Relaxed crystal structures

FeTe (I-4m2), relaxed in r2SCAN:
{"group": "I-4m2", "cell": {"a": 4.205, "c": 6.355}, "sites": [["Fe", "2a", 0, 0, 0], ["Te", "2c", 0, 0.5, 0.25]]}

LiFeTe2 (P-3m1), relaxed in r2SCAN:
{"group": "P-3m1", "cell": {"a": 4.003, "c": 6.758}, "sites": [["Fe", "1a", 0, 0, 0], ["Li", "1b", 0, 0, 0.5], ["Te", "2d", "1/3", "2/3", 0.228]]}

MgFeTe2 (P-3m1), relaxed in r2SCAN:
{"group": "P-3m1", "cell": {"a": 4.161, "c": 6.55}, "sites": [["Fe", "1a", 0, 0, 0], ["Mg", "1b", 0, 0, 0.5], ["Te", "2d", "1/3", "2/3", 0.2356]]}

Fe2Ga2Te5 (R-3m), relaxed in r2SCAN:
{"group": "R-3m", "cell": {"a": 4.127, "c": 51.921}, "sites": [["Fe", "6c", 0, 0, 0.3649], ["Ga", "6c", 0, 0, 0.2266], ["Te", "3a", 0, 0, 0], ["Te", "6c", 0, 0, 0.2761], ["Te", "6c", 0, 0, 0.1304]]}

Fe3Ga2Te6 (P-3m1), relaxed in r2SCAN:
{"group": "P-3m1", "cell": {"a": 4.114, "c": 20.564}, "sites": [["Fe", "1a", 0, 0, 0], ["Fe", "2d", "1/3", "2/3", 0.8419], ["Ga", "2c", 0, 0, 0.3475], ["Te", "2d", "1/3", "2/3", 0.0763], ["Te", "2c", 0, 0, 0.2228], ["Te", "2d", "1/3", "2/3", 0.4074]]}

LiMg2Fe3Te6 (P-31m), relaxed in r2SCAN:
{"group": "P-31m", "cell": {"a": 7.162, "c": 6.473}, "sites": [["Fe", "1a", 0, 0, 0], ["Fe", "2c", "1/3", "2/3", 0], ["Li", "1b", 0, 0, 0.5], ["Mg", "2d", "1/3", "2/3", 0.5], ["Te", "6k", 0.3313, 0, 0.234]]}

NaCaFe2Te4 (P2/m), relaxed in r2SCAN:
{"group": "P2/m", "cell": {"a": 7.264, "b": 4.119, "c": 7.577, "beta": 108.18}, "sites": [["Fe", "1a", 0, 0, 0], ["Fe", "1e", 0.5, 0.5, 0], ["Na", "1f", 0, 0.5, 0.5], ["Ca", "1g", 0.5, 0, 0.5], ["Te", "2m", 0.7337, 0, 0.2082], ["Te", "2n", 0.2383, 0.5, 0.2157]]}

CaFeTe2 (R-3m), relaxed in r2SCAN:
{"group": "R-3m", "cell": {"a": 4.26, "c": 20.937}, "sites": [["Ca", "3a", 0, 0, 0], ["Fe", "3b", 0, 0, 0.5], ["Te", "6c", 0, 0, 0.2391]]}

Li2FeTe2 (C2/m), relaxed in r2SCAN:
{"group": "C2/m", "cell": {"a": 7.256, "b": 4.474, "c": 6.975, "beta": 90.94}, "sites": [["Li", "4i", 0.3218, 0, 0.6273], ["Fe", "2a", 0, 0, 0], ["Te", "4i", 0.3293, 0, 0.2204]]}

LiMg7Fe6Te14 (P-3), relaxed in r2SCAN:
{"group": "P-3", "cell": {"a": 11.03, "c": 6.517}, "sites": [["Li", "1a", 0, 0, 0], ["Fe", "6g", 0.1405, 0.4247, 0.001], ["Mg", "1b", 0, 0, 0.5], ["Mg", "6g", 0.1419, 0.4303, 0.4995], ["Te", "2d", "1/3", "2/3", 0.2355], ["Te", "6g", 0.1935, 0.2435, 0.243], ["Te", "6g", 0.4787, 0.0973, 0.2307]]}

Li2Fe3ScTe6 (P-31m), relaxed in r2SCAN:
{"group": "P-31m", "cell": {"a": 7.123, "c": 6.433}, "sites": [["Fe", "1a", 0, 0, 0], ["Fe", "2c", "1/3", "2/3", 0], ["Sc", "1b", 0, 0, 0.5], ["Li", "2d", "1/3", "2/3", 0.5], ["Te", "6k", 0.3336, 0, 0.2339]]}

Li2YFe3Te6 (P-31m), relaxed in r2SCAN:
{"group": "P-31m", "cell": {"a": 7.138, "c": 6.734}, "sites": [["Fe", "1a", 0, 0, 0], ["Fe", "2c", "1/3", "2/3", 0], ["Y", "1b", 0, 0, 0.5], ["Li", "2d", "1/3", "2/3", 0.5], ["Te", "6k", 0.339, 0, 0.2254]]}

Li3Y2Fe5Te10 (C2/m), relaxed in r2SCAN:
{"group": "C2/m", "cell": {"a": 7.15, "b": 20.837, "c": 6.722, "beta": 90.16}, "sites": [["Fe", "2a", 0, 0, 0], ["Fe", "4g", 0, 0.1987, 0], ["Fe", "4g", 0, 0.396, 0], ["Li", "2c", 0, 0, 0.5], ["Li", "4h", 0, 0.198, 0.5], ["Y", "4h", 0, 0.3977, 0.5], ["Te", "4i", 0.3318, 0, 0.2249], ["Te", "8j", 0.3289, 0.2025, 0.2263], ["Te", "8j", 0.3377, 0.401, 0.2243]]}

LiYFe2Te4 (P2/m), relaxed in r2SCAN:
{"group": "P2/m", "cell": {"a": 7.215, "b": 4.196, "c": 6.739, "beta": 90.02}, "sites": [["Fe", "1a", 0, 0, 0], ["Fe", "1e", 0.5, 0.5, 0], ["Y", "1c", 0, 0, 0.5], ["Li", "1h", 0.5, 0.5, 0.5], ["Te", "2m", 0.3349, 0, 0.2242], ["Te", "2n", 0.8291, 0.5, 0.2267]]}
